Relaxed structures from a DFT study of these cases:
- the Ti-N pair (Ti on Cu's site and interstitial N) in Cu (Fm-3m); 108-site supercell
- Ti on Cu's site in Cu (Fm-3m); 108-site supercell
- interstitial N in Cu (Fm-3m); 108-site supercell

They can include metastable forms, forms that only their symmetry keeps from distorting, and reference structures, such as a clean host or a free molecule. Many lattices were held, and may come from another functional. Learned potentials proposed many of the starting structures, and made any amorphous part.

A supercell with Ti in place of Cu and interstitial N (107 Cu, 1 N and 1 Ti atoms), relaxed in r2SCAN:
109
Lattice="0 0 10.7158 10.7158 0 0 0 10.7158 0" pbc="T T T"
N 7.144 0 1.742
Cu 1.786 0 1.78
Cu 5.195 0 1.818
Cu 9.093 0 1.818
Cu 0.033 1.816 1.793
Cu 3.538 1.816 1.793
Cu 7.144 1.949 1.818
Cu 1.786 3.587 1.794
Cu 5.327 3.605 1.793
Cu 8.96 3.605 1.793
Cu 0.015 5.358 1.794
Cu 3.557 5.358 1.794
Cu 7.144 5.358 1.78
Cu 1.786 7.129 1.794
Cu 5.327 7.11 1.793
Cu 8.96 7.11 1.793
Cu 7.144 8.767 1.818
Cu 0.033 8.899 1.793
Cu 3.538 8.899 1.793
Cu 0.033 0 3.599
Cu 3.539 0 3.599
Cu 1.786 1.799 3.59
Cu 5.326 1.818 3.604
Cu 8.962 1.818 3.604
Cu 0.012 3.584 3.585
Cu 3.56 3.584 3.585
Cu 7.144 3.605 3.599
Cu 1.786 5.358 3.583
Cu 5.345 5.358 3.59
Cu 8.943 5.358 3.59
Cu 0.012 7.132 3.585
Cu 3.56 7.132 3.585
Cu 7.144 7.111 3.599
Cu 1.786 8.916 3.59
Cu 5.326 8.898 3.604
Cu 8.962 8.898 3.604
Cu 7.144 0 3.684
Cu 1.786 0 5.359
Cu 5.341 0 5.376
Cu 8.946 0 5.376
Cu 0.011 1.797 5.37
Cu 3.561 1.797 5.37
Cu 7.144 1.803 5.376
Cu 1.786 3.581 5.363
Cu 5.347 3.583 5.37
Cu 8.94 3.583 5.37
Cu 0.009 5.358 5.363
Cu 3.563 5.358 5.363
Cu 7.144 5.358 5.359
Cu 1.786 7.135 5.363
Cu 5.347 7.133 5.37
Cu 8.94 7.133 5.37
Cu 0.011 8.919 5.37
Cu 3.561 8.919 5.37
Cu 7.144 8.913 5.376
Cu 0.029 0 7.121
Cu 3.543 0 7.121
Cu 1.786 1.797 7.135
Cu 5.345 1.799 7.14
Cu 8.943 1.799 7.14
Cu 0.01 3.582 7.138
Cu 3.562 3.582 7.138
Cu 7.144 3.601 7.121
Cu 1.786 5.358 7.138
Cu 5.347 5.358 7.135
Cu 8.941 5.358 7.135
Cu 0.01 7.134 7.138
Cu 3.562 7.134 7.138
Cu 7.144 7.115 7.121
Cu 1.786 8.919 7.135
Cu 5.345 8.917 7.14
Cu 8.943 8.917 7.14
Cu 7.144 0 7.166
Cu 1.786 0 8.916
Cu 5.29 0 8.883
Cu 8.998 0 8.883
Cu 0.026 1.804 8.907
Cu 3.546 1.804 8.907
Cu 7.144 1.854 8.883
Cu 1.786 3.585 8.919
Cu 5.34 3.598 8.907
Cu 8.948 3.598 8.907
Cu 0.013 5.358 8.919
Cu 3.559 5.358 8.919
Cu 7.144 5.358 8.916
Cu 1.786 7.131 8.919
Cu 5.34 7.118 8.907
Cu 8.948 7.118 8.907
Cu 0.026 8.912 8.907
Cu 3.546 8.912 8.907
Cu 7.144 8.862 8.883
Ti 7.144 0 10.625
Cu 0.015 0 10.695
Cu 3.557 0 10.695
Cu 1.786 1.794 10.706
Cu 5.297 1.847 10.679
Cu 8.991 1.847 10.679
Cu 0.026 3.598 10.71
Cu 3.545 3.598 10.71
Cu 7.144 3.587 10.695
Cu 1.786 5.358 10.712
Cu 5.35 5.358 10.706
Cu 8.938 5.358 10.706
Cu 0.026 7.117 10.71
Cu 3.545 7.117 10.71
Cu 7.144 7.129 10.695
Cu 1.786 8.922 10.706
Cu 5.297 8.869 10.679
Cu 8.991 8.869 10.679

A supercell with Ti in place of Cu and interstitial N (107 Cu, 1 N and 1 Ti atoms), relaxed in r2SCAN:
109
Lattice="0 0 10.7158 10.7158 0 0 0 10.7158 0" pbc="T T T"
Ti 7.174 0 0.02
Cu 10.681 0 0.03
Cu 1.759 1.809 0.03
Cu 5.354 1.842 0.027
Cu 8.958 1.83 0.013
Cu 0.006 3.6 0.01
Cu 3.557 3.609 0.022
Cu 7.153 3.581 0.005
Cu 1.775 5.358 0.017
Cu 5.37 5.358 0.014
Cu 8.929 5.358 0.005
Cu 0.006 7.116 0.01
Cu 3.557 7.107 0.022
Cu 7.153 7.135 0.005
Cu 1.759 8.907 0.03
Cu 5.354 8.873 0.027
Cu 8.958 8.886 0.013
Cu 3.588 0 0.112
Cu 1.772 0 1.811
Cu 5.351 0 1.836
Cu 8.96 0 1.833
Cu -0.001 1.802 1.806
Cu 3.564 1.808 1.817
Cu 7.154 1.825 1.824
Cu 1.78 3.587 1.802
Cu 5.36 3.592 1.805
Cu 8.936 3.59 1.8
Cu 3.57 5.358 1.801
Cu 7.152 5.358 1.792
Cu 10.712 5.358 1.799
Cu 1.78 7.129 1.802
Cu 5.36 7.124 1.805
Cu 8.936 7.126 1.8
Cu -0.001 8.914 1.806
Cu 3.564 8.908 1.817
Cu 7.154 8.891 1.824
Cu 0.011 0 3.592
Cu 3.561 0 3.594
Cu 7.154 0 3.567
Cu 1.776 1.803 3.577
Cu 5.365 1.806 3.581
Cu 8.939 1.8 3.581
Cu 3.57 3.584 3.575
Cu 7.152 3.595 3.587
Cu 10.714 3.584 3.576
Cu 1.782 5.358 3.575
Cu 5.361 5.358 3.578
Cu 8.934 5.358 3.576
Cu 3.57 7.132 3.575
Cu 7.152 7.121 3.587
Cu 10.714 7.132 3.576
Cu 1.776 8.913 3.577
Cu 5.365 8.91 3.581
Cu 8.939 8.916 3.581
Cu 1.772 0 5.338
Cu 5.381 0 5.332
Cu 8.93 0 5.344
Cu 3.568 1.811 5.332
Cu 7.156 1.793 5.347
Cu 10.712 1.8 5.347
Cu 1.781 3.587 5.348
Cu 5.362 3.586 5.348
Cu 8.935 3.585 5.35
Cu 3.571 5.358 5.346
Cu 10.713 5.358 5.349
Cu 1.781 7.129 5.348
Cu 5.362 7.13 5.348
Cu 8.935 7.131 5.35
Cu 3.568 8.905 5.332
Cu 7.156 8.923 5.347
Cu 10.712 8.915 5.347
Cu 7.152 5.358 5.351
Cu 3.572 0 7.005
Cu 7.173 0 7.127
Cu 10.703 0 7.1
Cu 1.759 1.817 7.114
Cu 5.377 1.819 7.107
Cu 8.939 1.807 7.121
Cu 3.568 3.599 7.12
Cu 7.153 3.595 7.121
Cu 10.71 3.589 7.131
Cu 1.775 5.358 7.128
Cu 5.366 5.358 7.125
Cu 8.933 5.358 7.133
Cu 3.568 7.117 7.12
Cu 7.153 7.121 7.121
Cu 10.71 7.126 7.131
Cu 1.759 8.898 7.114
Cu 5.377 8.897 7.107
Cu 8.939 8.909 7.121
Cu 1.621 0 8.932
N 3.516 0 8.906
Cu 5.444 0 8.893
Cu 8.978 0 8.902
Cu 7.166 1.825 8.9
Cu 10.694 1.823 8.923
Cu 3.561 1.919 8.93
Cu 1.763 3.603 8.928
Cu 5.369 3.605 8.92
Cu 8.931 3.591 8.921
Cu 3.566 5.358 8.927
Cu 7.151 5.358 8.927
Cu 10.706 5.358 8.926
Cu 1.763 7.113 8.928
Cu 5.369 7.111 8.92
Cu 8.931 7.125 8.921
Cu 3.561 8.797 8.93
Cu 7.166 8.891 8.9
Cu 10.694 8.893 8.923
